Relaxed crystal structures

Lu15Bi16TaO48 (R3), relaxed in r2SCAN:
{"group": "R3", "cell": {"a": 11.906, "c": 29.634}, "sites": [["Lu", "3a", 0, 0, 0], ["Lu", "3a", 0, 0, 0.2472], ["Lu", "3a", 0, 0, 0.4977], ["Lu", "9b", 0.001, 0.4966, 0.7487], ["Lu", "9b", 0.0008, 0.5011, 0.2475], ["Lu", "9b", 0.0017, 0.4949, 0.4969], ["Lu", "9b", 0.1665, 0.3346, 0.3316], ["Bi", "3a", 0, 0, 0.1066], ["Bi", "3a", 0, 0, 0.3532], ["Bi", "3a", 0, 0, 0.6043], ["Bi", "3a", 0, 0, 0.8533], ["Bi", "9b", 0.0011, 0.5052, 0.3543], ["Bi", "9b", 0.0024, 0.5001, 0.6044], ["Bi", "9b", 0.0053, 0.5063, 0.8571], ["Bi", "9b", 0.0081, 0.5156, 0.1073], ["Ta", "3a", 0, 0, 0.7465], ["O", "9b", 0.0145, 0.7114, 0.385], ["O", "9b", 0.0162, 0.801, 0.1359], ["O", "9b", 0.0171, 0.2101, 0.8859], ["O", "9b", 0.0166, 0.8005, 0.6341], ["O", "9b", 0.0185, 0.3806, 0.8052], ["O", "9b", 0.0194, 0.3041, 0.6356], ["O", "9b", 0.02, 0.7224, 0.8837], ["O", "9b", 0.0227, 0.1463, 0.0544], ["O", "9b", 0.0269, 0.2273, 0.3883], ["O", "9b", 0.0281, 0.1486, 0.5514], ["O", "9b", 0.0357, 0.8854, 0.3017], ["O", "9b", 0.0518, 0.9042, 0.7964], ["O", "9b", 0.1606, 0.0533, 0.7165], ["O", "9b", 0.1781, 0.1471, 0.466], ["O", "9b", 0.1838, 0.0404, 0.2176], ["O", "9b", 0.185, 0.1401, 0.9705]]}

Lu16Bi15NbO48 (P1), relaxed in r2SCAN:
{"group": "P1", "cell": {"a": 12.033, "b": 11.778, "c": 12.045, "alpha": 61.16, "beta": 120.1, "gamma": 120.65}, "sites": [["Lu", "1a", 0.499, 0.001, 0.4971], ["Lu", "1a", 0.246, 0.7362, 0.2547], ["Lu", "1a", 0.4995, -0.0019, 1.0007], ["Lu", "1a", 0.2474, 0.747, 0.7502], ["Lu", "1a", 0.4911, 0.4935, 0.4972], ["Lu", "1a", 0.2429, 0.2463, 0.2519], ["Lu", "1a", 0.4979, 0.4984, 0.9989], ["Lu", "1a", 0.2448, 0.2459, 0.7504], ["Lu", "1a", 1.0011, 0.0012, 0.4985], ["Lu", "1a", 0.7441, 0.7473, 0.2488], ["Lu", "1a", 0.9997, -0.0037, 1.001], ["Lu", "1a", 0.7461, 0.7484, 0.7479], ["Lu", "1a", 1.0055, 0.4963, 0.4961], ["Lu", "1a", 0.7539, 0.2521, 0.2506], ["Lu", "1a", 1.0031, 0.4984, 1.0029], ["Lu", "1a", 0.7446, 0.2514, 0.7456], ["Nb", "1a", 0.1007, 0.3948, 0.3123], ["Bi", "1a", 0.3758, 0.1539, 0.0772], ["Bi", "1a", 0.1009, 0.3998, 0.8215], ["Bi", "1a", 0.3651, 0.1456, 0.5774], ["Bi", "1a", 0.1014, 0.8977, 0.3255], ["Bi", "1a", 0.369, 0.6514, 0.0745], ["Bi", "1a", 0.1021, 0.8988, 0.8263], ["Bi", "1a", 0.3777, 0.6525, 0.5799], ["Bi", "1a", 0.6031, 0.4027, 0.325], ["Bi", "1a", 0.8663, 0.149, 0.0721], ["Bi", "1a", 0.6031, 0.4046, 0.8248], ["Bi", "1a", 0.8727, 0.1531, 0.5738], ["Bi", "1a", 0.603, 0.9004, 0.3247], ["Bi", "1a", 0.8708, 0.6497, 0.075], ["Bi", "1a", 0.6044, 0.9052, 0.8234], ["Bi", "1a", 0.8743, 0.6522, 0.5735], ["O", "1a", 0.4262, 0.6662, 0.4217], ["O", "1a", 0.3232, 0.8312, 0.4189], ["O", "1a", 0.1364, 0.5371, 0.395], ["O", "1a", 0.4066, 0.9058, 0.1699], ["O", "1a", 0.182, 0.5851, 0.1637], ["O", "1a", 0.0714, 0.8058, 0.1447], ["O", "1a", 0.4186, 0.6621, 0.9138], ["O", "1a", 0.3254, 0.8363, 0.9147], ["O", "1a", 0.134, 0.564, 0.8927], ["O", "1a", 0.4074, 0.9161, 0.6655], ["O", "1a", 0.1733, 0.5857, 0.6629], ["O", "1a", 0.0723, 0.8124, 0.6378], ["O", "1a", 0.4141, 0.1632, 0.4179], ["O", "1a", 0.2928, 0.3395, 0.4073], ["O", "1a", 0.1343, 0.0586, 0.3958], ["O", "1a", 0.4044, 0.4024, 0.1677], ["O", "1a", 0.1694, 0.0838, 0.1666], ["O", "1a", 0.066, 0.3081, 0.1549], ["O", "1a", 0.4146, 0.1571, 0.9188], ["O", "1a", 0.3248, 0.3341, 0.9152], ["O", "1a", 0.1283, 0.0597, 0.8904], ["O", "1a", 0.4067, 0.4045, 0.669], ["O", "1a", 0.1732, 0.0808, 0.669], ["O", "1a", 0.0699, 0.3117, 0.65], ["O", "1a", 0.9139, 0.6526, 0.4158], ["O", "1a", 0.8294, 0.8373, 0.4127], ["O", "1a", 0.6205, 0.5621, 0.3844], ["O", "1a", 0.9053, 0.904, 0.166], ["O", "1a", 0.6697, 0.5847, 0.1638], ["O", "1a", 0.5725, 0.8168, 0.1408], ["O", "1a", 0.9111, 0.6536, 0.916], ["O", "1a", 0.8267, 0.8336, 0.9149], ["O", "1a", 0.623, 0.5648, 0.8836], ["O", "1a", 0.9061, 0.9069, 0.6637], ["O", "1a", 0.6672, 0.5844, 0.6621], ["O", "1a", 0.5728, 0.8185, 0.6415], ["O", "1a", 0.9389, 0.1789, 0.4167], ["O", "1a", 0.8254, 0.335, 0.4165], ["O", "1a", 0.6347, 0.0653, 0.3919], ["O", "1a", 0.9149, 0.4118, 0.1691], ["O", "1a", 0.6749, 0.0882, 0.1651], ["O", "1a", 0.5763, 0.3156, 0.1364], ["O", "1a", 0.9132, 0.1551, 0.9148], ["O", "1a", 0.8301, 0.3359, 0.9146], ["O", "1a", 0.6283, 0.0674, 0.8874], ["O", "1a", 0.9067, 0.4109, 0.6639], ["O", "1a", 0.6729, 0.0884, 0.6618], ["O", "1a", 0.5655, 0.3125, 0.6299]]}

Lu16Bi15MoO48 (R3), relaxed in r2SCAN:
{"group": "R3", "cell": {"a": 11.812, "c": 29.639}, "sites": [["Lu", "3a", 0, 0, 0], ["Lu", "3a", 0, 0, 0.248], ["Lu", "3a", 0, 0, 0.4968], ["Lu", "3a", 0, 0, 0.7474], ["Lu", "9b", 0.0009, 0.4994, 0.9978], ["Lu", "9b", 0.0084, 0.5068, 0.7492], ["Lu", "9b", 0.1656, 0.3334, 0.5805], ["Lu", "9b", 0.1693, 0.3406, 0.8303], ["Bi", "3a", 0, 0, 0.3552], ["Bi", "3a", 0, 0, 0.6051], ["Bi", "3a", 0, 0, 0.8538], ["Bi", "9b", 0.0009, 0.4999, 0.3549], ["Bi", "9b", 0.0025, 0.5043, 0.6048], ["Bi", "9b", 0.1634, 0.83, 0.1898], ["Bi", "9b", 0.1665, 0.3345, 0.4381], ["Mo", "3a", 0, 0, 0.1019], ["O", "9b", 0.0103, 0.8696, 0.0545], ["O", "9b", 0.0125, 0.3073, 0.3853], ["O", "9b", 0.0165, 0.2085, 0.6335], ["O", "9b", 0.0156, 0.7085, 0.6341], ["O", "9b", 0.0174, 0.1825, 0.1349], ["O", "9b", 0.0172, 0.8043, 0.3859], ["O", "9b", 0.0184, 0.3087, 0.8837], ["O", "9b", 0.0184, 0.8075, 0.8848], ["O", "9b", 0.0186, 0.6474, 0.8035], ["O", "9b", 0.0219, 0.8739, 0.5508], ["O", "9b", 0.0233, 0.1467, 0.3026], ["O", "9b", 0.0314, 0.1522, 0.8012], ["O", "9b", 0.1853, 0.0466, 0.9692], ["O", "9b", 0.1851, 0.1369, 0.7178], ["O", "9b", 0.1867, 0.1445, 0.2201], ["O", "9b", 0.187, 0.4765, 0.1358]]}

Lu15Bi16ReO48 (P1), relaxed in r2SCAN:
{"group": "P1", "cell": {"a": 11.86, "b": 11.89, "c": 12.047, "alpha": 60.59, "beta": 119.55, "gamma": 119.9}, "sites": [["Re", "1a", 0.4981, -0.0009, 0.5053], ["Lu", "1a", 0.2485, 0.7528, 0.2453], ["Lu", "1a", 0.5003, -0.0005, 0.995], ["Lu", "1a", 0.2557, 0.7537, 0.7413], ["Lu", "1a", 0.4991, 0.4972, 0.4961], ["Lu", "1a", 0.2503, 0.2513, 0.2436], ["Lu", "1a", 0.4981, 0.4994, 0.9971], ["Lu", "1a", 0.2468, 0.2484, 0.7453], ["Lu", "1a", 0.9961, -0.0016, 0.5], ["Lu", "1a", 0.7515, 0.7493, 0.2518], ["Lu", "1a", 1.0001, 0.0021, 0.9978], ["Lu", "1a", 0.7511, 0.7542, 0.7474], ["Lu", "1a", 1.0021, 0.5023, 0.5], ["Lu", "1a", 0.7454, 0.2464, 0.2491], ["Lu", "1a", 0.9954, 0.5022, 0.9933], ["Lu", "1a", 0.7484, 0.2565, 0.746], ["Bi", "1a", 0.1051, 0.3947, 0.3112], ["Bi", "1a", 0.3568, 0.1417, 0.066], ["Bi", "1a", 0.1099, 0.3954, 0.819], ["Bi", "1a", 0.3516, 0.1334, 0.5618], ["Bi", "1a", 0.1117, 0.8996, 0.3179], ["Bi", "1a", 0.3522, 0.6426, 0.0599], ["Bi", "1a", 0.1114, 0.8924, 0.818], ["Bi", "1a", 0.3623, 0.6477, 0.5638], ["Bi", "1a", 0.6057, 0.3898, 0.3176], ["Bi", "1a", 0.859, 0.1485, 0.068], ["Bi", "1a", 0.6019, 0.3981, 0.8154], ["Bi", "1a", 0.8481, 0.1455, 0.5668], ["Bi", "1a", 0.5991, 0.8913, 0.3149], ["Bi", "1a", 0.8532, 0.6383, 0.0704], ["Bi", "1a", 0.6456, 0.9205, 0.8234], ["Bi", "1a", 0.8579, 0.6449, 0.5705], ["O", "1a", 0.4227, 0.6663, 0.4048], ["O", "1a", 0.3534, 0.8608, 0.4052], ["O", "1a", 0.1637, 0.5843, 0.4158], ["O", "1a", 0.3999, 0.9156, 0.1519], ["O", "1a", 0.1651, 0.5926, 0.1613], ["O", "1a", 0.0794, 0.8248, 0.1618], ["O", "1a", 0.4117, 0.6551, 0.9117], ["O", "1a", 0.3349, 0.8479, 0.9014], ["O", "1a", 0.1489, 0.5778, 0.9051], ["O", "1a", 0.3734, 0.9175, 0.6137], ["O", "1a", 0.1803, 0.5901, 0.6628], ["O", "1a", 0.0809, 0.8235, 0.6587], ["O", "1a", 0.4125, 0.1503, 0.3982], ["O", "1a", 0.3361, 0.3402, 0.4083], ["O", "1a", 0.1488, 0.0775, 0.4055], ["O", "1a", 0.4057, 0.4202, 0.1598], ["O", "1a", 0.1728, 0.0954, 0.1557], ["O", "1a", 0.0841, 0.3293, 0.1574], ["O", "1a", 0.4247, 0.168, 0.9079], ["O", "1a", 0.3314, 0.3419, 0.9097], ["O", "1a", 0.1548, 0.0724, 0.9103], ["O", "1a", 0.3986, 0.4237, 0.655], ["O", "1a", 0.1797, 0.0913, 0.6612], ["O", "1a", 0.0752, 0.3193, 0.6602], ["O", "1a", 0.931, 0.6734, 0.4165], ["O", "1a", 0.826, 0.8417, 0.4146], ["O", "1a", 0.6584, 0.5714, 0.4134], ["O", "1a", 0.908, 0.9217, 0.1648], ["O", "1a", 0.6778, 0.592, 0.1648], ["O", "1a", 0.5822, 0.8242, 0.1635], ["O", "1a", 0.9216, 0.6685, 0.9092], ["O", "1a", 0.8303, 0.8348, 0.9227], ["O", "1a", 0.6535, 0.5808, 0.9075], ["O", "1a", 0.9116, 0.921, 0.6677], ["O", "1a", 0.6689, 0.5993, 0.6582], ["O", "1a", 0.6007, 0.8615, 0.6444], ["O", "1a", 0.9133, 0.16, 0.4181], ["O", "1a", 0.8315, 0.3481, 0.4096], ["O", "1a", 0.6396, 0.0819, 0.4107], ["O", "1a", 0.9024, 0.4081, 0.1622], ["O", "1a", 0.6711, 0.0926, 0.1611], ["O", "1a", 0.5812, 0.3268, 0.158], ["O", "1a", 0.9291, 0.1755, 0.913], ["O", "1a", 0.826, 0.3459, 0.9093], ["O", "1a", 0.6606, 0.0775, 0.9118], ["O", "1a", 0.9079, 0.421, 0.6623], ["O", "1a", 0.6351, 0.116, 0.6274], ["O", "1a", 0.582, 0.33, 0.6649]]}

Lu16Bi15AuO48 (R3), relaxed in r2SCAN:
{"group": "R3", "cell": {"a": 11.839, "c": 29.705}, "sites": [["Lu", "3a", 0, 0, 0], ["Lu", "3a", 0, 0, 0.2479], ["Lu", "3a", 0, 0, 0.4971], ["Lu", "3a", 0, 0, 0.7477], ["Lu", "9b", 0.0008, 0.4999, 0.9979], ["Lu", "9b", 0.0059, 0.5051, 0.7493], ["Lu", "9b", 0.1654, 0.3335, 0.5807], ["Lu", "9b", 0.1689, 0.8303, 0.8309], ["Bi", "3a", 0, 0, 0.3548], ["Bi", "3a", 0, 0, 0.6046], ["Bi", "3a", 0, 0, 0.8539], ["Bi", "9b", 0.0017, 0.5003, 0.3544], ["Bi", "9b", 0.0023, 0.5033, 0.6048], ["Bi", "9b", 0.164, 0.8306, 0.1896], ["Bi", "9b", 0.1659, 0.334, 0.438], ["Au", "3a", 0, 0, 0.103], ["O", "9b", 0.0138, 0.3062, 0.3856], ["O", "9b", 0.0141, 0.8667, 0.0518], ["O", "9b", 0.016, 0.2095, 0.6338], ["O", "9b", 0.0169, 0.7108, 0.6346], ["O", "9b", 0.0176, 0.8049, 0.3862], ["O", "9b", 0.0182, 0.807, 0.8852], ["O", "9b", 0.0193, 0.1936, 0.1363], ["O", "9b", 0.0197, 0.3084, 0.8846], ["O", "9b", 0.0195, 0.6468, 0.8036], ["O", "9b", 0.0245, 0.8763, 0.5512], ["O", "9b", 0.0246, 0.1471, 0.3025], ["O", "9b", 0.0313, 0.1515, 0.8017], ["O", "9b", 0.1852, 0.0457, 0.969], ["O", "9b", 0.185, 0.1371, 0.7181], ["O", "9b", 0.1862, 0.1446, 0.22], ["O", "9b", 0.1881, 0.478, 0.1359]]}

Lu15Bi16ZrO48 (R3), relaxed in r2SCAN:
{"group": "R3", "cell": {"a": 11.913, "c": 29.758}, "sites": [["Lu", "3a", 0, 0, 0], ["Lu", "3a", 0, 0, 0.2484], ["Lu", "3a", 0, 0, 0.4985], ["Lu", "9b", 0, 0.4969, 0.4986], ["Lu", "9b", 0.0011, 0.4976, 0.7492], ["Lu", "9b", 0.0006, 0.5004, 0.2487], ["Lu", "9b", 0.1669, 0.3342, 0.3322], ["Bi", "3a", 0, 0, 0.1062], ["Bi", "3a", 0, 0, 0.3542], ["Bi", "3a", 0, 0, 0.6049], ["Bi", "3a", 0, 0, 0.8555], ["Bi", "9b", 0.0002, 0.5027, 0.3548], ["Bi", "9b", 0, 0.5029, 0.8557], ["Bi", "9b", 0.0008, 0.4999, 0.6049], ["Bi", "9b", 0.0028, 0.5082, 0.1059], ["Zr", "3a", 0, 0, 0.749], ["O", "9b", 0.015, 0.7128, 0.3861], ["O", "9b", 0.0174, 0.8025, 0.6356], ["O", "9b", 0.017, 0.8029, 0.1365], ["O", "9b", 0.0178, 0.2114, 0.8869], ["O", "9b", 0.0187, 0.304, 0.6367], ["O", "9b", 0.0188, 0.7178, 0.8857], ["O", "9b", 0.0232, 0.2208, 0.3879], ["O", "9b", 0.0233, 0.3096, 0.1381], ["O", "9b", 0.0244, 0.1469, 0.0542], ["O", "9b", 0.0283, 0.1483, 0.5527], ["O", "9b", 0.0316, 0.8827, 0.3031], ["O", "9b", 0.0387, 0.8907, 0.8012], ["O", "9b", 0.1742, 0.0534, 0.7196], ["O", "9b", 0.1833, 0.143, 0.4691], ["O", "9b", 0.1851, 0.0452, 0.2197], ["O", "9b", 0.1853, 0.1387, 0.9709]]}

Lu16Bi15IrO48 (R3), relaxed in r2SCAN:
{"group": "R3", "cell": {"a": 11.782, "c": 29.909}, "sites": [["Lu", "3a", 0, 0, 0], ["Lu", "3a", 0, 0, 0.2475], ["Lu", "3a", 0, 0, 0.4969], ["Lu", "3a", 0, 0, 0.7477], ["Lu", "9b", 0.0055, 0.4927, 0.0003], ["Lu", "9b", 0.1594, 0.3388, 0.8332], ["Lu", "9b", 0.1619, 0.8251, 0.5844], ["Lu", "9b", 0.1636, 0.8129, 0.0816], ["Bi", "3a", 0, 0, 0.1393], ["Bi", "3a", 0, 0, 0.6413], ["Bi", "3a", 0, 0, 0.891], ["Bi", "9b", 0.0031, 0.4906, 0.1404], ["Bi", "9b", 0.0031, 0.5172, 0.8898], ["Bi", "9b", 0.0046, 0.4977, 0.6392], ["Bi", "9b", 0.0051, 0.5126, 0.3908], ["Ir", "3a", 0, 0, 0.3969], ["O", "9b", 0.0075, 0.364, 0.7889], ["O", "9b", 0.0081, 0.3591, 0.2917], ["O", "9b", 0.008, 0.8714, 0.4417], ["O", "9b", 0.0087, 0.6468, 0.0392], ["O", "9b", 0.0153, 0.6448, 0.5418], ["O", "9b", 0.0702, 0.8792, 0.2763], ["O", "9b", 0.0737, 0.1964, 0.0285], ["O", "9b", 0.0756, 0.8861, 0.7786], ["O", "9b", 0.0772, 0.1904, 0.5283], ["O", "9b", 0.1384, 0.0063, 0.1924], ["O", "9b", 0.1377, 0.6867, 0.7812], ["O", "9b", 0.1404, 0.1306, 0.9456], ["O", "9b", 0.1434, 0.4549, 0.5325], ["O", "9b", 0.1435, 0.6914, 0.2816], ["O", "9b", 0.1439, 0.0124, 0.6939], ["O", "9b", 0.1744, 0.4846, 0.0304]]}

Lu16Bi15AuO48 (P1), no spin, relaxed in r2SCAN:
{"group": "P1", "cell": {"a": 11.992, "b": 11.753, "c": 12.049, "alpha": 61.55, "beta": 119.97, "gamma": 120.33}, "sites": [["Lu", "1a", 0.499, 0.001, 0.4971], ["Lu", "1a", 0.2576, 0.7452, 0.2528], ["Lu", "1a", 0.5066, -0.0025, 1.0064], ["Lu", "1a", 0.2534, 0.7421, 0.7485], ["Lu", "1a", 0.4998, 0.4942, 0.5013], ["Lu", "1a", 0.25, 0.2436, 0.2597], ["Lu", "1a", 0.5007, 0.499, 0.9963], ["Lu", "1a", 0.2491, 0.24, 0.7539], ["Lu", "1a", 1.0033, -0.0106, 0.5079], ["Lu", "1a", 0.7422, 0.7419, 0.2524], ["Lu", "1a", 1.0039, -0.005, 1.0046], ["Lu", "1a", 0.7503, 0.7433, 0.7533], ["Lu", "1a", 1.0124, 0.49, 0.4962], ["Lu", "1a", 0.7702, 0.2551, 0.2552], ["Lu", "1a", 1.0155, 0.5065, 1.0054], ["Lu", "1a", 0.7515, 0.2505, 0.748], ["Au", "1a", 0.1256, 0.4046, 0.3096], ["Bi", "1a", 0.3891, 0.1594, 0.0831], ["Bi", "1a", 0.1059, 0.3933, 0.8213], ["Bi", "1a", 0.3712, 0.132, 0.5897], ["Bi", "1a", 0.0987, 0.8953, 0.3273], ["Bi", "1a", 0.367, 0.6543, 0.0715], ["Bi", "1a", 0.1092, 0.8935, 0.8354], ["Bi", "1a", 0.3765, 0.6448, 0.5777], ["Bi", "1a", 0.6073, 0.3976, 0.3234], ["Bi", "1a", 0.8582, 0.1435, 0.0659], ["Bi", "1a", 0.6066, 0.4003, 0.8268], ["Bi", "1a", 0.8676, 0.1432, 0.5787], ["Bi", "1a", 0.6158, 0.9095, 0.3288], ["Bi", "1a", 0.8723, 0.6489, 0.0802], ["Bi", "1a", 0.6074, 0.8916, 0.8219], ["Bi", "1a", 0.8792, 0.6424, 0.5754], ["O", "1a", 0.4394, 0.6738, 0.4201], ["O", "1a", 0.3243, 0.828, 0.4232], ["O", "1a", 0.1595, 0.5366, 0.4043], ["O", "1a", 0.4194, 0.922, 0.1751], ["O", "1a", 0.2069, 0.6517, 0.1116], ["O", "1a", 0.074, 0.803, 0.1526], ["O", "1a", 0.4334, 0.6716, 0.8929], ["O", "1a", 0.3428, 0.8402, 0.9102], ["O", "1a", 0.1442, 0.5621, 0.8936], ["O", "1a", 0.4069, 0.9267, 0.6625], ["O", "1a", 0.1794, 0.5799, 0.6607], ["O", "1a", 0.0753, 0.8023, 0.6381], ["O", "1a", 0.42, 0.1663, 0.4234], ["O", "1a", 0.3025, 0.3562, 0.4032], ["O", "1a", 0.1418, 0.0599, 0.4039], ["O", "1a", 0.4075, 0.3861, 0.168], ["O", "1a", 0.1675, 0.0809, 0.1717], ["O", "1a", 0.0878, 0.3289, 0.1687], ["O", "1a", 0.4191, 0.1546, 0.9228], ["O", "1a", 0.3287, 0.3342, 0.9134], ["O", "1a", 0.1311, 0.0538, 0.8951], ["O", "1a", 0.4096, 0.4035, 0.6713], ["O", "1a", 0.1781, 0.0724, 0.6755], ["O", "1a", 0.072, 0.3031, 0.6505], ["O", "1a", 0.9162, 0.6439, 0.415], ["O", "1a", 0.8333, 0.8271, 0.4187], ["O", "1a", 0.6242, 0.5524, 0.3884], ["O", "1a", 0.9012, 0.9007, 0.1666], ["O", "1a", 0.6683, 0.5833, 0.1627], ["O", "1a", 0.5725, 0.8148, 0.1553], ["O", "1a", 0.9145, 0.6533, 0.9224], ["O", "1a", 0.8248, 0.8334, 0.9176], ["O", "1a", 0.6295, 0.5624, 0.8868], ["O", "1a", 0.9137, 0.8984, 0.6758], ["O", "1a", 0.6727, 0.5817, 0.6668], ["O", "1a", 0.5785, 0.8218, 0.6542], ["O", "1a", 0.9039, 0.1342, 0.4256], ["O", "1a", 0.8337, 0.3304, 0.42], ["O", "1a", 0.6278, 0.0732, 0.3855], ["O", "1a", 0.9421, 0.4322, 0.1852], ["O", "1a", 0.6883, 0.0933, 0.1645], ["O", "1a", 0.5908, 0.3186, 0.1314], ["O", "1a", 0.9213, 0.157, 0.9131], ["O", "1a", 0.8446, 0.3426, 0.9188], ["O", "1a", 0.6546, 0.0744, 0.9104], ["O", "1a", 0.9118, 0.4067, 0.6631], ["O", "1a", 0.6712, 0.09, 0.661], ["O", "1a", 0.57, 0.3076, 0.6408]]}

Lu16Bi15AuO48 (P1), relaxed in r2SCAN:
{"group": "P1", "cell": {"a": 12.061, "b": 11.797, "c": 12.056, "alpha": 61.3, "beta": 120.03, "gamma": 120.71}, "sites": [["Lu", "1a", 0.499, 0.001, 0.4971], ["Lu", "1a", 0.248, 0.7401, 0.2543], ["Lu", "1a", 0.5006, -0.0012, 0.9995], ["Lu", "1a", 0.2481, 0.7481, 0.7491], ["Lu", "1a", 0.4949, 0.4972, 0.4983], ["Lu", "1a", 0.2427, 0.2478, 0.2521], ["Lu", "1a", 0.4995, 0.4976, 0.9994], ["Lu", "1a", 0.2458, 0.2475, 0.7493], ["Lu", "1a", 1.002, 0.0007, 0.4982], ["Lu", "1a", 0.7462, 0.747, 0.2493], ["Lu", "1a", 1.001, -0.0009, 0.9993], ["Lu", "1a", 0.7467, 0.75, 0.7474], ["Lu", "1a", 1.005, 0.4963, 0.4961], ["Lu", "1a", 0.7539, 0.2536, 0.25], ["Lu", "1a", 1.001, 0.4988, 1.0008], ["Lu", "1a", 0.7461, 0.2521, 0.7458], ["Au", "1a", 0.1026, 0.3973, 0.3089], ["Bi", "1a", 0.3762, 0.1542, 0.0757], ["Bi", "1a", 0.102, 0.4027, 0.8213], ["Bi", "1a", 0.3688, 0.1504, 0.5766], ["Bi", "1a", 0.1027, 0.9012, 0.3235], ["Bi", "1a", 0.375, 0.6547, 0.0732], ["Bi", "1a", 0.1028, 0.9018, 0.8248], ["Bi", "1a", 0.3751, 0.6527, 0.5764], ["Bi", "1a", 0.6019, 0.4032, 0.325], ["Bi", "1a", 0.8623, 0.1473, 0.0693], ["Bi", "1a", 0.6039, 0.4062, 0.8246], ["Bi", "1a", 0.8739, 0.1537, 0.5737], ["Bi", "1a", 0.6047, 0.9038, 0.3243], ["Bi", "1a", 0.8733, 0.6538, 0.0738], ["Bi", "1a", 0.6061, 0.9049, 0.8214], ["Bi", "1a", 0.8768, 0.6537, 0.5735], ["O", "1a", 0.4287, 0.6689, 0.4204], ["O", "1a", 0.3246, 0.8336, 0.4167], ["O", "1a", 0.1419, 0.55, 0.397], ["O", "1a", 0.4092, 0.9051, 0.1689], ["O", "1a", 0.1837, 0.5913, 0.1574], ["O", "1a", 0.0749, 0.8106, 0.1402], ["O", "1a", 0.4163, 0.658, 0.9142], ["O", "1a", 0.3282, 0.8364, 0.9139], ["O", "1a", 0.1289, 0.5645, 0.8878], ["O", "1a", 0.4089, 0.9129, 0.6661], ["O", "1a", 0.1734, 0.586, 0.6623], ["O", "1a", 0.0743, 0.8141, 0.6353], ["O", "1a", 0.4137, 0.1616, 0.4176], ["O", "1a", 0.3084, 0.335, 0.4158], ["O", "1a", 0.1316, 0.0607, 0.3914], ["O", "1a", 0.4048, 0.4028, 0.1681], ["O", "1a", 0.1704, 0.0862, 0.1656], ["O", "1a", 0.0657, 0.3111, 0.1499], ["O", "1a", 0.4134, 0.1554, 0.9172], ["O", "1a", 0.3267, 0.3336, 0.9155], ["O", "1a", 0.1275, 0.0622, 0.8873], ["O", "1a", 0.4082, 0.4072, 0.669], ["O", "1a", 0.1731, 0.0832, 0.6666], ["O", "1a", 0.0705, 0.3117, 0.6463], ["O", "1a", 0.9141, 0.6521, 0.416], ["O", "1a", 0.8305, 0.8362, 0.4132], ["O", "1a", 0.6212, 0.563, 0.384], ["O", "1a", 0.9062, 0.9035, 0.165], ["O", "1a", 0.6691, 0.5835, 0.1646], ["O", "1a", 0.5751, 0.8173, 0.1368], ["O", "1a", 0.9133, 0.657, 0.9155], ["O", "1a", 0.8279, 0.839, 0.9109], ["O", "1a", 0.6254, 0.5667, 0.8843], ["O", "1a", 0.9079, 0.9064, 0.664], ["O", "1a", 0.6701, 0.5848, 0.6639], ["O", "1a", 0.5743, 0.8198, 0.6406], ["O", "1a", 0.9288, 0.1695, 0.4158], ["O", "1a", 0.826, 0.334, 0.4168], ["O", "1a", 0.6307, 0.0662, 0.3875], ["O", "1a", 0.9078, 0.4243, 0.161], ["O", "1a", 0.6756, 0.0902, 0.1628], ["O", "1a", 0.5759, 0.3149, 0.1353], ["O", "1a", 0.9151, 0.1577, 0.9146], ["O", "1a", 0.8287, 0.3357, 0.9148], ["O", "1a", 0.6338, 0.068, 0.8905], ["O", "1a", 0.9081, 0.4098, 0.6645], ["O", "1a", 0.6732, 0.0889, 0.6621], ["O", "1a", 0.5688, 0.3141, 0.6325]]}
